Relaxed surfaces of Se2SrPbO8 (I-4)

Miller indices refer to the conventional cell with roughly a = 5.2 Å, c = 12.3 Å. A slab's termination, or an adsorbate's site, needn't be the most stable one. Unless it was free, the lattice is the bulk crystal's, which may come from another functional.

A (001) slab (16 O, 2 Pb, 4 Se and 2 Sr atoms), relaxed in r2SCAN with the first 12 atoms held:
24
Lattice="5.2568 0 0 0 5.2568 0 0 0 26.4289" pbc="T T F"
O 4.632 1.232 10.787
O 0.625 4.025 10.787
Se 0 0 11.688
Sr 2.628 2.628 11.688
O 1.232 0.625 12.589
O 4.025 4.632 12.589
O 4.025 2.029 13.84
O 1.232 3.228 13.84
Pb 2.628 0 14.758
Se 0 2.628 14.758
O 0.6 1.396 15.676
O 4.657 3.861 15.676
O 3.814 0.682 7.775
O 1.443 4.575 7.775
Se 2.628 0 8.67
Pb 0 2.628 8.702
O 1.957 1.211 9.61
O 3.3 4.046 9.61
O 3.319 1.424 16.928
O 1.938 3.832 16.928
Sr 0 0 17.762
Se 2.628 2.628 17.848
O 1.452 1.913 18.737
O 3.805 3.344 18.737

A (100) slab (32 O, 4 Pb, 8 Se and 4 Sr atoms), relaxed in r2SCAN with the first 20 atoms held:
48
Lattice="5.2568 0 0 0 12.2795 0 0 0 25.7499" pbc="T T F"
O 1.232 11.378 10.936
O 3.861 3.988 10.961
Se 0 0 11.561
Se 2.628 3.07 11.561
Sr 0 6.14 11.561
Pb 2.628 9.21 11.561
O 1.396 3.988 12.16
O 4.025 11.378 12.186
O 0.625 0.901 12.793
O 3.228 2.152 12.793
O 2.003 7.041 12.957
O 4.657 8.292 12.957
O 3.86 5.239 13.564
O 1.232 10.128 13.59
Sr 2.628 0 14.189
Pb 0 3.07 14.189
Se 2.628 6.14 14.189
Se 0 9.21 14.189
O 1.396 5.239 14.814
O 4.025 10.128 14.789
O 1.961 7.007 7.651
O 4.63 8.326 7.743
O 3.33 4.752 8.218
O 0.917 10.5 8.304
Se 2.429 6.034 8.811
Se 5.19 9.298 8.874
Pb 5.035 3.457 8.968
Sr 2.591 12.071 9.125
O 1.051 5.246 9.501
O 3.892 10.133 9.598
O 3.161 6.704 10.135
O 0.638 8.487 10.168
O 4.66 0.878 10.295
O 2.067 2.188 10.281
O 3.225 7.017 15.455
O 0.562 8.328 15.469
O 4.724 0.564 15.615
O 1.99 2.348 15.582
O 3.993 3.993 16.152
O 1.577 11.385 16.248
Sr 0.037 5.932 16.625
Pb 2.85 9.597 16.782
Se 2.696 3.158 16.876
Se 0.199 12.174 16.938
O 1.711 4.36 17.446
O 4.556 10.892 17.532
O 3.255 2.186 18.007
O 0.668 0.868 18.099

A (101) slab (24 O, 3 Pb, 6 Se and 3 Sr atoms), relaxed in r2SCAN with the first 12 atoms held:
36
Lattice="5.2568 0 0 -2.6284 6.6787 0 0 0 28.6897" pbc="T T F"
Pb 2.628 6.398 12.533
O 3.86 1.959 12.811
O 2.003 3.854 12.963
O -0.6 5.004 13.455
Se 2.628 2.541 13.741
O 1.396 1.467 13.961
O 1.232 6.443 14.759
Se 0 5.363 14.949
O 3.254 2.885 15.228
O 0.6 4.034 15.72
O -1.232 5.971 15.861
Sr 0 1.507 16.157
O 3.425 3.588 7.758
Pb -0.11 1.681 7.91
O 2.02 5.881 8.083
O 2.004 0.546 8.648
Se 2.457 4.456 8.753
O 1.064 3.549 9.025
O 4.015 1.691 9.983
Se 2.631 0.754 10.141
O 3.144 4.691 10.247
O 0.506 6.069 10.911
O 1.492 1.455 11.102
Sr -0.031 3.6 11.309
Pb 2.63 4.291 17.401
O 1.993 1.857 17.78
O 1.284 6.673 17.758
O -0.694 3.118 18.519
Se 2.588 0.539 18.577
O -1.294 6.143 18.601
O 1.344 4.379 19.718
Se -0.032 3.48 20.003
O 3.006 0.769 20.139
Sr 2.631 6.333 20.621
O 0.375 2.092 20.762
O -1.031 4.38 20.94

A (112) slab (32 O, 4 Pb, 8 Se and 4 Sr atoms), relaxed in r2SCAN with the first 20 atoms held:
48
Lattice="7.1773 0 0 0 7.4343 0 0 0 28.1129" pbc="T T F"
O 4.778 7.005 11.807
O 2.334 6.121 12.364
Se 3.327 0 12.463
Se 6.916 1.859 12.463
Sr 3.327 3.717 12.463
Pb 6.916 5.576 12.463
O 0.756 3.154 12.556
O 5.459 2.306 13.096
O 0.292 0.563 13.322
O 3.418 0.429 14.053
O 4.876 5.128 14.06
O 0.853 5.03 14.809
O 2.853 3.288 14.987
O 0.409 2.404 15.544
Sr 1.402 0 15.643
Pb 4.991 1.859 15.643
Se 1.402 3.717 15.643
Se 4.991 5.576 15.643
O 6.008 6.871 15.736
O 3.534 6.023 16.276
O 1.497 5.096 7.695
O 4.755 4.903 8.387
O 6.691 3.045 8.647
O 4.215 2.288 9.082
Se 5.253 3.595 9.221
Se 1.641 5.582 9.214
Pb 1.622 2.092 9.364
O 2.707 6.835 9.402
Sr 5.152 7.244 9.353
O 0.206 6.131 9.869
O 2.107 4.276 10.192
O 5.304 4.035 10.828
O 6.833 1.396 10.884
O 2.785 1.322 11.633
O 5.53 4.271 16.49
O 2.981 1.486 17.24
O 1.509 4.159 17.215
O 6.187 1.168 18.02
O 0.97 6.809 18.131
Sr 6.697 3.534 18.674
Se 3.08 1.949 18.844
Pb 3.257 5.837 18.766
O 5.721 5.994 18.774
Se 6.757 7.319 18.911
O 4.19 3.173 18.979
O 1.657 2.491 19.428
O 3.582 0.61 19.663
O 6.994 0.252 20.45
